Relaxed point defects in Ba3Ta2O8 (I41/a)

Each is one defect in a periodic cell, named by the atoms that it adds and removes. Nearby atoms may have rearranged, and its site needn't be the most stable one. Unless it was free, the lattice is the bulk crystal's, which may come from another functional.

O in place of one Ba atom (Ba11O33Ta8, charge -3, atomic moments summing to 0.9 μB), loosely relaxed in r2SCAN:
52
Lattice="0 0 -10.0812 -6.4093 6.4093 -5.0406 6.4093 6.4093 -5.0406" pbc="T T T"
O -1.688 10.519 -18.178
O 0.149 12.323 -17.417
Ba 0.015 9.621 -16.392
O 2.715 9.486 -15.451
O -2.811 9.746 -15.293
O -3.746 7.123 -14.798
Ba 1.755 7.097 -14.602
O -0.938 7.927 -14.543
O 0.906 11.258 -14.541
Ta -2.638 8.447 -13.89
Ta 5.289 5.803 -13.813
Ba -3.887 4.909 -13.276
O 3.917 6.913 -12.974
O 2.027 9.06 -12.878
O -2.006 10.043 -12.707
O 0.371 6.447 -12.43
O -2.323 6.993 -12.254
Ba 2.014 4.481 -12.082
Ta 3.534 8.564 -11.498
Ba 0.106 9.562 -11.363
O -1 4.22 -11.31
Ta -0.936 6.105 -11.164
Ba -5.116 7.425 -10.597
O 2.593 7.25 -10.402
O -3.326 9.234 -10.058
O -0.497 1.029 -10
O 0.688 5.433 -9.85
O -0.494 7.589 -9.886
O 0.474 11.592 -9.93
O -2.717 5.729 -9.735
Ba 4.612 5.638 -9.474
Ba 0.047 3.197 -8.883
Ta -3.762 4.289 -8.931
Ta 1.203 6.981 -8.692
O 1.712 8.75 -8.182
Ba -2.475 7.827 -8.1
O -2.136 3.683 -7.778
O 2.572 5.962 -7.794
O 2.151 2.635 -7.599
O 6.061 6.412 -7.499
O -0.077 6.944 -7.273
O -4.099 5.669 -7.247
Ba 4.389 8.404 -7.083
Ta 2.876 4.124 -6.328
Ta -5.427 6.709 -6.239
O -1.137 1.846 -5.793
O 1.162 4.654 -5.78
Ba -1.373 5.253 -5.682
O -3.387 3.54 -5.358
O 3.919 5.441 -5.322
O -1.336 4.041 -3.456
O 1.46 1.993 -1.883

O in place of one Ta atom (Ba12O33Ta7, charge +1, atomic moments summing to 1.7 μB), loosely relaxed in r2SCAN:
52
Lattice="0 0 -10.0812 -6.4093 6.4093 -5.0406 6.4093 6.4093 -5.0406" pbc="T T T"
O -1.829 10.4 -18.19
O 0.144 12.077 -17.564
Ba -0.024 9.559 -16.329
O 2.584 9.292 -15.338
O -2.62 9.85 -15.057
O -3.482 7.171 -14.557
Ba 1.577 7.078 -14.317
O 0.879 11.064 -14.275
O -0.778 8.113 -14.15
Ta 5.083 5.69 -13.741
Ta -2.552 8.527 -13.669
Ba -3.868 4.91 -13.354
O 3.934 6.887 -12.822
O 0.238 5.762 -12.653
O 2.11 9.075 -12.556
O -2.109 10.162 -12.353
O -2.315 7.057 -12.014
O -1.618 4.118 -11.83
Ba 2.449 4.851 -11.612
Ta 3.8 8.525 -11.352
Ba 0.105 9.761 -11.299
Ta -0.98 5.858 -11.231
Ba -4.888 7.062 -10.826
O 2.639 7.246 -10.375
O 0.025 12.115 -10.27
O -0.366 7.565 -10.155
O -0.499 0.656 -10.044
O 0.471 5.287 -9.929
O -2.531 5.33 -9.842
Ba 0.121 2.95 -9.051
Ba 4.815 5.62 -9.096
Ta -3.758 4.081 -8.794
Ta 1.118 7.046 -8.827
Ba -2.448 7.986 -8.638
O 1.693 8.776 -8.309
O -3.566 5.784 -7.799
O 2.411 5.922 -7.848
O -1.979 3.413 -7.714
O 2.07 2.718 -7.538
O -0.204 7.153 -7.474
O -5.32 7.497 -6.979
Ba 3.96 7.969 -6.773
Ta 2.537 4.256 -6.318
Ba -1.729 5.766 -6.022
O 0.821 4.942 -5.872
O -0.956 1.484 -5.642
O 3.625 5.52 -5.216
O -2.664 3.504 -5.035
O 2.359 3.024 -4.89
Ba -0.125 3.46 -3.96
O 0.137 0.957 -2.91
O 1.558 2.349 -1.905

O in place of one Ta atom (Ba12O33Ta7, charge +3, atomic moments summing to 1.7 μB), loosely relaxed in r2SCAN:
52
Lattice="0 0 -10.0812 -6.4093 6.4093 -5.0406 6.4093 6.4093 -5.0406" pbc="T T T"
O -1.843 10.473 -18.092
O 0.152 12.117 -17.522
Ba -0.099 9.527 -16.294
O 2.476 9.289 -15.364
O -2.655 9.77 -14.983
O -3.381 7.04 -14.513
Ba 1.528 7.017 -14.342
O -0.727 8.188 -14.004
O 0.827 11.007 -13.961
Ta 5.099 5.729 -13.681
Ta -2.539 8.429 -13.621
Ba -3.831 4.856 -13.206
O 3.923 6.924 -12.848
O 0.274 5.733 -12.661
O 2.067 8.932 -12.56
O -2.214 10.105 -12.265
O -2.298 7.08 -11.886
O -1.593 4.136 -11.694
Ba 2.428 4.714 -11.613
Ba 0.092 9.878 -11.444
Ta 3.732 8.505 -11.312
Ta -0.886 5.851 -11.242
Ba -4.936 7.083 -10.706
O 2.73 7.168 -10.305
O -0.117 7.615 -10.281
O 0.11 12.181 -10.218
O -0.405 0.671 -10.035
O 0.434 5.264 -9.873
O -2.654 5.361 -9.751
Ba 4.729 5.609 -9.111
Ba -2.238 8.235 -9.016
Ba 0.074 2.979 -8.906
Ta -3.828 3.918 -8.799
Ta 1.156 7.074 -8.807
O -3.291 5.94 -8.506
O 1.793 8.733 -8.205
O 2.414 5.911 -7.789
O -2.121 3.509 -7.719
O -0.262 7.225 -7.558
O 2.125 2.732 -7.494
O -5.194 7.311 -7.23
Ba 4.004 7.964 -6.733
Ta 2.459 4.34 -6.276
Ba -1.859 5.79 -6.227
O 0.697 4.959 -5.956
O -0.962 1.569 -5.728
O 3.677 5.526 -5.228
O -2.769 3.533 -5.068
O 2.216 3.157 -4.816
Ba -0.234 3.495 -3.965
O 0.071 0.962 -2.953
O 1.703 2.11 -1.946

O in place of one Ta atom (Ba12O33Ta7, charge -1, atomic moments summing to 1.7 μB), loosely relaxed in r2SCAN:
52
Lattice="0 0 -10.0812 -6.4093 6.4093 -5.0406 6.4093 6.4093 -5.0406" pbc="T T T"
O -1.857 10.363 -18.187
O 0.116 12.055 -17.457
Ba 0.011 9.597 -16.342
O 2.526 9.419 -15.339
O -2.566 9.887 -15.116
O -3.458 7.251 -14.67
O 4.999 7.466 -14.587
Ba 1.732 7.111 -14.333
O 0.948 11.233 -14.269
O -0.715 8.151 -14.188
Ta 5.229 5.595 -13.847
Ta -2.508 8.555 -13.728
Ba -4.029 4.932 -13.623
O 0.263 5.834 -12.68
O 3.93 6.819 -12.742
O 2.251 9.086 -12.623
O -2.096 10.186 -12.445
O -2.288 7.053 -12.151
O -1.589 4.106 -11.958
O 1.485 2.365 -11.904
Ba 2.47 4.875 -11.666
Ba 0.129 9.613 -11.465
Ta 3.88 8.525 -11.426
Ta -1.043 5.82 -11.281
Ba -4.785 7.02 -10.927
O 2.653 7.288 -10.407
O -0.434 7.552 -10.122
O 0.449 5.29 -9.992
O 0.188 11.633 -10.009
O -2.547 5.5 -9.857
Ba 0.231 2.924 -9.16
Ba 4.833 5.688 -9.145
Ta 1.075 7.034 -8.868
Ta -3.66 4.259 -8.756
Ba -2.55 7.891 -8.461
O 1.673 8.755 -8.329
O 2.375 5.889 -7.913
O -1.849 3.49 -7.716
O 2.124 2.666 -7.59
O -0.201 7.128 -7.464
O -3.672 5.627 -7.406
Ba 3.859 8.11 -6.822
Ta 2.575 4.212 -6.335
Ba -1.622 5.734 -5.941
O 0.883 4.919 -5.846
O -0.868 1.493 -5.68
O 3.65 5.38 -5.252
O -2.57 3.447 -5.027
O 2.407 2.922 -4.939
Ba -0.063 3.411 -3.956
O 0.019 0.93 -2.754
O 0.876 1.134 -1.693

O in place of one Ta atom (Ba12O33Ta7, charge -3), loosely relaxed in r2SCAN:
52
Lattice="0 0 -10.0812 -6.4093 6.4093 -5.0406 6.4093 6.4093 -5.0406" pbc="T T T"
O -1.915 10.423 -18.136
O 0.141 12.141 -17.464
Ba 0.012 9.613 -16.347
O 2.549 9.391 -15.345
O -2.515 9.867 -15.111
O 5.126 7.35 -14.772
O -3.438 7.239 -14.658
Ba 1.804 7.106 -14.304
O 0.944 11.199 -14.289
O -0.692 8.13 -14.2
Ta 5.229 5.664 -13.863
Ta -2.479 8.548 -13.718
Ba -4.018 4.893 -13.612
O 0.262 5.889 -12.621
O 3.893 6.755 -12.579
O 2.244 9.097 -12.63
O -2.087 10.184 -12.458
O -2.262 7.113 -12.125
O 1.486 2.58 -11.993
O -1.593 4.132 -11.953
Ba 2.468 4.905 -11.578
Ta 3.9 8.472 -11.476
Ba 0.124 9.532 -11.466
Ta -1.058 5.832 -11.236
Ba -4.789 7.038 -10.908
O 2.54 7.34 -10.34
O -0.475 7.552 -10.064
O 0.372 5.277 -9.923
O -2.628 5.523 -9.899
O 0.212 11.4 -9.897
Ba 0.287 2.757 -9.371
Ba 4.877 5.716 -9.157
Ta -3.681 4.255 -8.767
Ta 1.068 7.057 -8.846
Ba -2.655 7.94 -8.358
O 1.663 8.756 -8.235
O 2.373 5.882 -7.919
O -1.8 3.357 -7.759
O 2.108 2.691 -7.648
O -3.594 5.583 -7.418
O -0.238 7.153 -7.439
Ba 3.955 8.063 -6.799
Ta 2.554 4.221 -6.37
Ba -1.622 5.708 -5.948
O 0.893 4.962 -5.829
O -0.871 1.492 -5.637
O 3.634 5.353 -5.27
O -2.587 3.431 -5.057
O 2.404 2.91 -4.997
Ba -0.054 3.433 -3.942
O -0.01 1.033 -2.924
O 0.813 1.284 -1.738

O in place of one Ta atom (Ba12O33Ta7, charge +2, atomic moments summing to 0.9 μB), loosely relaxed in r2SCAN:
52
Lattice="0 0 -10.0812 -6.4093 6.4093 -5.0406 6.4093 6.4093 -5.0406" pbc="T T T"
O -1.823 10.452 -18.115
O 0.132 12.095 -17.504
Ba -0.108 9.541 -16.29
O 2.477 9.292 -15.387
O -2.691 9.8 -14.988
O -3.329 7.063 -14.474
Ba 1.498 7.011 -14.392
O -0.726 8.263 -13.961
O 0.849 11.025 -13.974
Ta 5.099 5.73 -13.709
Ta -2.55 8.509 -13.577
Ba -3.856 4.881 -13.235
O 3.929 6.933 -12.847
O 0.273 5.736 -12.681
O 2.077 8.913 -12.597
O -2.164 10.178 -12.265
O -2.284 7.087 -11.853
O -1.6 4.135 -11.717
Ba 2.445 4.736 -11.654
Ba 0.128 9.863 -11.412
Ta 3.733 8.497 -11.329
Ta -0.881 5.844 -11.25
Ba -4.94 7.081 -10.725
O 2.725 7.17 -10.312
O -0.116 7.596 -10.27
O 0.047 12.146 -10.238
O -0.442 0.699 -9.997
O 0.454 5.256 -9.896
O -2.631 5.349 -9.745
Ba 4.735 5.596 -9.081
Ba -2.232 8.225 -9.032
Ba 0.082 2.977 -8.896
Ta -3.819 3.907 -8.811
Ta 1.163 7.073 -8.8
O -3.271 5.932 -8.502
O 1.798 8.735 -8.21
O 2.411 5.912 -7.79
O -2.116 3.51 -7.72
O 2.073 2.661 -7.456
O -0.26 7.23 -7.546
O -5.186 7.314 -7.227
Ba 4.028 7.922 -6.696
Ta 2.473 4.28 -6.299
Ba -1.859 5.799 -6.214
O 0.697 4.931 -5.978
O -0.967 1.573 -5.717
O 3.601 5.514 -5.182
O -2.79 3.538 -5.09
O 2.212 3.127 -4.803
Ba -0.236 3.497 -3.986
O 0.08 0.978 -2.953
O 1.715 2.111 -1.931

O in place of one Ta atom (Ba12O33Ta7, charge +4, atomic moments summing to 2.6 μB), loosely relaxed in r2SCAN:
52
Lattice="0 0 -10.0812 -6.4093 6.4093 -5.0406 6.4093 6.4093 -5.0406" pbc="T T T"
O -1.848 10.471 -18.09
O 0.169 12.136 -17.557
Ba -0.139 9.433 -16.28
O 2.455 9.265 -15.367
O -2.551 9.762 -14.925
Ba 1.563 6.931 -14.389
O -3.627 7.092 -14.379
O -0.912 7.708 -14.39
O 0.768 10.908 -13.878
Ta 5.067 5.731 -13.663
Ta -2.508 8.361 -13.62
Ba -3.806 4.839 -13.063
O 3.881 6.861 -12.801
O 0.331 5.726 -12.614
O 2.028 8.857 -12.576
O -1.989 10.029 -12.254
O -2.242 7.068 -11.902
O -1.565 4.14 -11.688
Ba 2.45 4.657 -11.531
Ta 3.653 8.519 -11.284
Ta -0.858 5.851 -11.228
Ba 0.268 9.986 -11.229
Ba -4.97 7.193 -10.793
O -0.119 7.637 -10.251
O 2.719 7.167 -10.244
O 0.245 12.464 -10.158
O -0.37 0.824 -10.022
O 0.447 5.271 -9.843
O -2.716 5.351 -9.789
Ba 4.818 5.603 -9.165
Ba -2.295 8.258 -9.102
Ta -3.866 3.899 -8.798
Ta 1.107 7.05 -8.812
Ba 0.027 3.085 -8.674
O -3.386 5.961 -8.582
O 1.713 8.7 -8.157
O 2.458 5.852 -7.766
O -2.225 3.568 -7.654
O -0.324 7.085 -7.569
O 2.175 2.711 -7.446
O -5.186 7.338 -7.258
Ba 3.983 7.999 -6.768
Ta 2.73 4.323 -6.476
Ba -2.096 5.904 -6.159
O 0.754 4.826 -6.089
O -0.992 1.659 -5.771
O 3.941 5.538 -5.321
O -2.902 3.544 -5.035
O 2.184 3.456 -4.829
Ba -0.297 3.539 -3.962
O 0.088 0.987 -2.99
O 1.818 2.104 -2.119

O in place of one Ta atom (Ba12O33Ta7, charge -2, atomic moments summing to 0.9 μB), loosely relaxed in r2SCAN:
52
Lattice="0 0 -10.0812 -6.4093 6.4093 -5.0406 6.4093 6.4093 -5.0406" pbc="T T T"
O -1.874 10.408 -18.164
O 0.141 12.116 -17.476
Ba 0.01 9.616 -16.353
O 2.545 9.4 -15.341
O -2.568 9.877 -15.116
O 5.204 7.392 -14.794
O -3.462 7.243 -14.653
Ba 1.756 7.121 -14.322
O 0.94 11.213 -14.288
O -0.718 8.145 -14.208
Ta 5.244 5.641 -13.867
Ta -2.506 8.554 -13.724
Ba -4.022 4.9 -13.609
O 0.257 5.867 -12.659
O 3.924 6.8 -12.68
O 2.244 9.102 -12.62
O -2.098 10.193 -12.45
O -2.268 7.098 -12.131
O -1.591 4.124 -11.963
O 1.449 2.429 -11.898
Ba 2.474 4.885 -11.661
Ta 3.894 8.485 -11.452
Ba 0.108 9.546 -11.473
Ta -1.052 5.829 -11.262
Ba -4.786 7.025 -10.926
O 2.602 7.299 -10.369
O -0.459 7.55 -10.081
O 0.422 5.294 -9.974
O 0.213 11.475 -9.958
O -2.586 5.508 -9.888
Ba 0.238 2.89 -9.197
Ba 4.835 5.693 -9.159
Ta 1.077 7.044 -8.856
Ta -3.684 4.266 -8.76
Ba -2.565 7.921 -8.422
O 1.663 8.757 -8.288
O 2.372 5.881 -7.91
O -1.827 3.42 -7.72
O 2.121 2.674 -7.598
O -3.626 5.631 -7.441
O -0.208 7.13 -7.443
Ba 3.917 8.089 -6.809
Ta 2.566 4.223 -6.341
Ba -1.627 5.719 -5.93
O 0.882 4.932 -5.84
O -0.868 1.479 -5.646
O 3.631 5.391 -5.251
O 2.404 2.923 -4.951
O -2.571 3.428 -5.037
Ba -0.063 3.42 -3.951
O 0.002 0.973 -2.822
O 0.767 1.206 -1.66

Ba in place of one O atom (Ba13O31Ta8, charge +2), loosely relaxed in r2SCAN:
52
Lattice="0 0 -10.0812 -6.4093 6.4093 -5.0406 6.4093 6.4093 -5.0406" pbc="T T T"
O 0.219 12.47 -17.706
Ba 0.008 9.712 -16.258
O -2.552 9.907 -15.231
O 2.464 9.326 -15.093
O -3.744 7.395 -14.745
O 0.84 11.288 -14.28
Ta 5.503 5.821 -14.181
O -0.895 7.996 -14.228
Ba 1.529 7.091 -14.129
Ta -2.591 8.623 -13.738
Ba -3.977 5.049 -13.455
O 4.121 6.88 -13.184
Ba 3.035 4.437 -12.684
O -2.115 10.214 -12.546
O 1.97 9.128 -12.434
O 0.485 5.457 -12.292
O -1.849 4.079 -12.189
O -2.392 7.359 -11.96
O 1.707 2.438 -11.858
Ta -1.236 5.673 -11.521
Ta 3.53 8.653 -11.221
Ba -0.185 9.395 -11.184
Ba -4.877 7.08 -10.726
O 0.606 11.738 -10.393
O 2.555 7.266 -10.262
O -0.384 1.133 -10.179
Ba 1.377 4.426 -9.933
O -2.838 5.471 -9.925
O -0.14 6.901 -9.948
Ba 4.76 5.784 -9.202
Ta -3.842 4.27 -8.747
Ba -2.311 7.702 -8.683
O -1.141 10.365 -8.678
Ta 1.184 7.298 -8.576
Ba -0.333 2.443 -8.123
O 1.747 8.975 -8.118
O 2.327 5.938 -7.84
O 2.038 2.95 -7.682
O -2.258 3.802 -7.509
O -3.919 6.032 -7.35
O -0.163 7.308 -7.249
Ba 3.964 8.072 -6.573
Ta -5.253 7.081 -6.4
Ta 2.594 4.297 -6.312
O -1.101 1.619 -5.807
Ba -1.654 5.796 -5.812
O 0.883 4.889 -5.737
O 3.801 5.535 -5.385
O 2.617 3.02 -4.909
O -2.73 3.499 -4.877
Ba -0.091 3.231 -3.823
O -0.102 0.79 -2.754

Ba in place of one O atom (Ba13O31Ta8, charge +4), loosely relaxed in r2SCAN:
52
Lattice="0 0 -10.0812 -6.4093 6.4093 -5.0406 6.4093 6.4093 -5.0406" pbc="T T T"
O 0.191 12.187 -17.407
Ba -0.053 9.574 -16.363
O 2.516 9.447 -15.356
O -2.649 9.915 -15.072
O -3.892 7.384 -14.598
O -0.987 7.884 -14.495
O 0.978 11.344 -14.529
Ba 1.632 7.202 -14.228
Ta 5.42 5.855 -13.833
Ta -2.599 8.547 -13.771
Ba -3.883 4.735 -13.208
O 4.103 6.956 -12.842
O 0.184 5.777 -12.717
O 2.231 9.146 -12.69
O -1.75 10.036 -12.426
O -2.314 7.031 -12.2
O 1.565 2.21 -11.782
Ba 2.561 4.893 -11.828
O -1.548 4.101 -11.649
Ta 3.836 8.601 -11.488
Ta -1.038 5.884 -11.262
Ba 0.403 9.601 -11.123
Ba -4.744 7.219 -10.958
O 2.695 7.374 -10.407
O -0.625 0.998 -10.14
O 0.595 5.412 -10.067
O -0.505 7.553 -10.002
O 0.611 11.772 -9.981
O -2.63 5.672 -9.749
Ba 4.955 5.801 -9.552
Ba 0.348 3.053 -9.435
Ta -3.744 4.301 -8.93
Ta 0.988 6.987 -8.854
Ba -2.57 8.152 -8.554
O -1.608 10.518 -8.377
O 1.525 8.701 -8.311
O -1.937 3.666 -7.792
O 2.333 5.733 -7.655
O 2.2 2.915 -7.577
O -0.215 6.794 -7.393
O -4.243 5.749 -7.275
Ba 3.818 7.955 -6.763
Ba 0.145 4.253 -6.587
Ta 3.187 4.383 -6.508
Ta -5.51 6.871 -6.332
O -0.778 1.812 -5.857
Ba -2.245 6.019 -5.842
O 3.898 5.68 -5.354
O -2.563 3.575 -5.075
O 2.246 3.527 -5.026
Ba -0.113 3.15 -3.481
O -0.332 0.597 -2.685

Ba in place of one O atom (Ba13O31Ta8, charge -2), loosely relaxed in r2SCAN:
52
Lattice="0 0 -10.0812 -6.4093 6.4093 -5.0406 6.4093 6.4093 -5.0406" pbc="T T T"
O 0.134 12.103 -17.456
Ba 0.082 9.546 -16.284
O -2.428 9.757 -15.316
O 2.736 9.385 -15.122
O -3.75 7.252 -14.828
O -0.824 8.015 -14.253
O 0.959 11.177 -14.288
Ba 1.676 7.156 -14.231
Ta 5.34 5.774 -13.878
Ta -2.639 8.516 -13.795
Ba -3.929 4.844 -13.469
O 4.098 6.992 -12.917
O 0.156 5.735 -12.777
O 2.163 9.148 -12.535
O -2.223 10.098 -12.49
O -2.448 6.91 -12.395
Ba 2.48 4.705 -12.037
O -1.801 4.108 -11.942
O 1.461 2.332 -11.702
Ba -0.023 9.719 -11.529
Ta -1.101 5.793 -11.361
Ta 3.759 8.636 -11.386
Ba -4.666 7.028 -11.003
O 2.493 7.381 -10.475
O -0.73 7.584 -10.361
O 0.217 5.23 -10.091
O 0.483 11.679 -10.077
O -0.512 1.009 -10.026
O -2.681 5.6 -9.753
Ba 5.158 5.813 -9.684
Ta 0.92 7.631 -9.082
Ba 2.372 4.937 -8.898
Ba -0.098 3.003 -8.8
Ta -3.698 4.288 -8.755
Ba -2.557 7.934 -8.338
O -1.679 10.452 -8.345
O 1.888 8.805 -7.998
O -0.229 7.288 -7.581
O 2.074 2.605 -7.519
O -2.056 3.783 -7.546
O -3.989 5.847 -7.156
Ba 3.982 7.916 -6.714
Ta -5.346 6.943 -6.225
Ta 2.665 4.154 -5.996
O -0.868 1.677 -5.89
Ba -1.478 5.802 -5.832
O 1.012 4.958 -5.547
O 3.789 5.573 -5.313
O -2.555 3.482 -4.956
O 2.232 2.705 -4.737
Ba -0.122 3.139 -3.73
O -0.156 0.48 -2.63

Ba in place of one O atom (Ba13O31Ta8, charge +3, atomic moments summing to 0.5 μB), loosely relaxed in r2SCAN:
52
Lattice="0 0 -10.0812 -6.4093 6.4093 -5.0406 6.4093 6.4093 -5.0406" pbc="T T T"
O 0.224 12.517 -17.717
Ba 0.048 9.733 -16.279
O -2.539 9.913 -15.29
O 2.5 9.355 -15.07
O -3.74 7.403 -14.806
O -0.886 7.987 -14.304
O 0.863 11.304 -14.284
Ta 5.488 5.856 -14.177
Ba 1.524 7.133 -14.135
Ta -2.571 8.64 -13.832
Ba -4.025 5.062 -13.508
O 4.105 6.897 -13.186
Ba 2.98 4.491 -12.744
O -2.068 10.163 -12.579
O 1.954 9.16 -12.418
O 0.378 5.538 -12.283
O -1.93 4.182 -12.213
O -2.391 7.196 -12.1
O 1.71 2.447 -11.902
Ta -1.309 5.712 -11.384
Ta 3.526 8.64 -11.209
Ba -0.201 9.394 -11.136
Ba -4.872 7.064 -10.682
O 0.57 11.76 -10.408
O 2.508 7.257 -10.284
O -0.371 1.184 -10.167
Ba 1.388 4.351 -10.005
O -0.197 6.856 -9.905
O -2.771 5.501 -9.839
Ba 4.754 5.778 -9.198
Ta -3.846 4.263 -8.691
Ta 1.195 7.258 -8.576
O -1.145 10.407 -8.639
Ba -2.328 7.751 -8.528
O 1.756 8.939 -8.126
Ba -0.304 2.438 -8.049
O 2.332 5.904 -7.856
O 2.087 2.947 -7.734
O -2.248 3.778 -7.476
O -3.924 6.018 -7.322
O -0.122 7.285 -7.218
Ba 3.965 8.1 -6.569
Ta -5.264 7.089 -6.399
Ta 2.632 4.273 -6.341
O -1.12 1.587 -5.767
Ba -1.622 5.749 -5.818
O 0.929 4.838 -5.701
O 3.818 5.528 -5.411
O 2.703 2.974 -4.958
O -2.725 3.474 -4.853
Ba -0.123 3.228 -3.79
O -0.104 0.798 -2.762

Ba in place of one O atom (Ba13O31Ta8, charge +1, atomic moments summing to 0.7 μB), loosely relaxed in r2SCAN:
52
Lattice="0 0 -10.0812 -6.4093 6.4093 -5.0406 6.4093 6.4093 -5.0406" pbc="T T T"
O 0.162 12.407 -17.646
Ba 0.01 9.712 -16.289
O -2.556 9.945 -15.171
O 2.433 9.343 -15.136
O -3.724 7.409 -14.699
O 0.834 11.307 -14.292
O -0.875 8.044 -14.228
Ta 5.48 5.857 -14.149
Ba 1.5 7.098 -14.15
Ta -2.565 8.631 -13.696
Ba -4 4.958 -13.503
O 4.05 7.12 -13.029
Ba 3.169 4.627 -12.605
O 1.963 9.11 -12.479
O -2.094 10.238 -12.487
O 0.477 5.452 -12.301
O -1.859 4.036 -12.176
O 1.791 2.425 -11.899
O -2.36 7.416 -11.91
Ta -1.267 5.683 -11.601
Ta 3.514 8.498 -11.346
Ba -0.146 9.429 -11.149
Ba -4.855 7.08 -10.73
O 0.586 11.781 -10.39
O 2.577 7.158 -10.308
O -0.346 1.208 -10.132
Ba 1.336 4.252 -10.042
O -2.851 5.484 -9.974
O -0.136 6.916 -9.974
Ba 4.761 5.794 -9.178
Ta -3.828 4.282 -8.779
Ba -2.308 7.773 -8.673
O -1.099 10.284 -8.709
Ta 1.178 7.218 -8.6
O 1.784 8.882 -8.124
Ba -0.306 2.455 -8.011
O 2.31 5.842 -7.892
O 2.079 2.932 -7.644
O -2.26 3.825 -7.602
O -3.936 6.038 -7.362
O -0.148 7.263 -7.251
Ba 3.964 8.066 -6.545
Ta -5.255 7.095 -6.391
Ta 2.601 4.31 -6.298
O 0.865 4.89 -5.773
Ba -1.695 5.752 -5.832
O -1.066 1.61 -5.742
O 3.737 5.608 -5.313
O -2.829 3.419 -5.016
O 2.58 3.071 -4.864
Ba -0.065 3.249 -3.825
O -0.121 0.817 -2.716

Ba in place of one O atom (Ba13O31Ta8, charge -1, atomic moments summing to 0.5 μB), loosely relaxed in r2SCAN:
52
Lattice="0 0 -10.0812 -6.4093 6.4093 -5.0406 6.4093 6.4093 -5.0406" pbc="T T T"
O 0.13 12.099 -17.439
Ba 0.049 9.561 -16.33
O -2.483 9.765 -15.298
O 2.703 9.386 -15.14
O -3.756 7.263 -14.814
O -0.834 8.011 -14.293
O 0.96 11.197 -14.315
Ba 1.667 7.156 -14.245
Ta 5.339 5.769 -13.866
Ta -2.629 8.496 -13.794
Ba -3.92 4.835 -13.456
O 4.081 6.966 -12.9
O 0.159 5.722 -12.793
O 2.158 9.134 -12.55
O -2.222 10.08 -12.484
O -2.417 6.911 -12.403
Ba 2.483 4.715 -12.033
O -1.777 4.101 -11.913
O 1.472 2.317 -11.717
Ba -0.015 9.739 -11.521
Ta -1.077 5.79 -11.358
Ta 3.757 8.644 -11.392
Ba -4.641 7.042 -11.022
O 2.512 7.393 -10.447
O -0.734 7.582 -10.364
O 0.284 5.242 -10.112
O 0.483 11.687 -10.052
O -0.522 1.016 -10.017
O -2.666 5.593 -9.74
Ba 5.19 5.849 -9.721
Ta 0.903 7.646 -9.093
Ba -0.1 3.033 -8.804
Ta -3.708 4.283 -8.769
Ba 2.413 4.978 -8.847
Ba -2.577 7.916 -8.298
O -1.69 10.457 -8.322
O 1.885 8.796 -7.998
O -2.069 3.783 -7.554
O -0.23 7.274 -7.59
O 2.065 2.622 -7.519
O -4.031 5.821 -7.139
Ba 3.978 7.921 -6.711
Ta -5.366 6.941 -6.222
Ta 2.665 4.126 -5.999
O -0.864 1.693 -5.904
Ba -1.482 5.774 -5.847
O 1.008 4.932 -5.583
O 3.784 5.544 -5.291
O -2.558 3.477 -4.954
O 2.275 2.712 -4.721
Ba -0.116 3.147 -3.736
O -0.177 0.486 -2.622

Ta in place of one O atom (Ba12O31Ta9, charge +1), loosely relaxed in r2SCAN:
52
Lattice="0 0 -10.0812 -6.4093 6.4093 -5.0406 6.4093 6.4093 -5.0406" pbc="T T T"
O 0.19 12.221 -17.547
Ba 0.065 9.597 -16.373
O 2.646 9.397 -15.172
O -2.738 9.894 -15.223
O -3.73 7.216 -14.793
O 0.922 11.256 -14.401
Ba 1.602 7.21 -14.189
O -0.867 8.233 -14.212
Ta 5.379 5.767 -13.96
Ta -2.721 8.511 -13.833
Ba -3.947 4.807 -13.434
O 4.123 6.992 -12.99
O 0.242 5.75 -12.577
O 2.056 9.217 -12.524
O -2.36 6.871 -12.285
Ba 2.586 4.773 -12.079
O 1.668 2.264 -11.858
O -1.686 4.062 -11.857
Ba -0.23 9.629 -11.562
Ta 3.708 8.673 -11.37
Ta -1.139 5.776 -11.302
Ba -4.748 7.076 -10.871
O 2.543 7.387 -10.514
O -0.439 7.395 -10.199
O 0.486 11.62 -10.165
O -0.48 1 -10.137
O 0.656 5.066 -9.837
O -2.616 5.58 -9.746
Ba 4.975 5.903 -9.662
Ta 2.232 4.483 -8.866
Ta 1.081 7.136 -8.931
Ta -3.778 4.297 -8.773
Ba -0.239 2.774 -8.515
Ba -2.474 7.911 -8.361
O -1.556 10.432 -8.362
O 1.832 8.67 -8.17
O 4.047 4.176 -7.642
O 2.182 2.683 -7.507
O -2.17 3.851 -7.537
O -0.156 7.135 -7.466
O -4.042 5.866 -7.256
Ba 3.941 7.9 -6.713
Ta -5.361 6.966 -6.346
Ta 2.559 4.285 -6.104
O -0.861 1.783 -5.957
Ba -1.559 5.733 -5.852
O 0.919 4.982 -5.484
O 3.711 5.583 -5.257
O -2.569 3.447 -4.893
O 2.467 2.871 -4.801
Ba -0.052 3.191 -3.728
O -0.194 0.616 -2.716
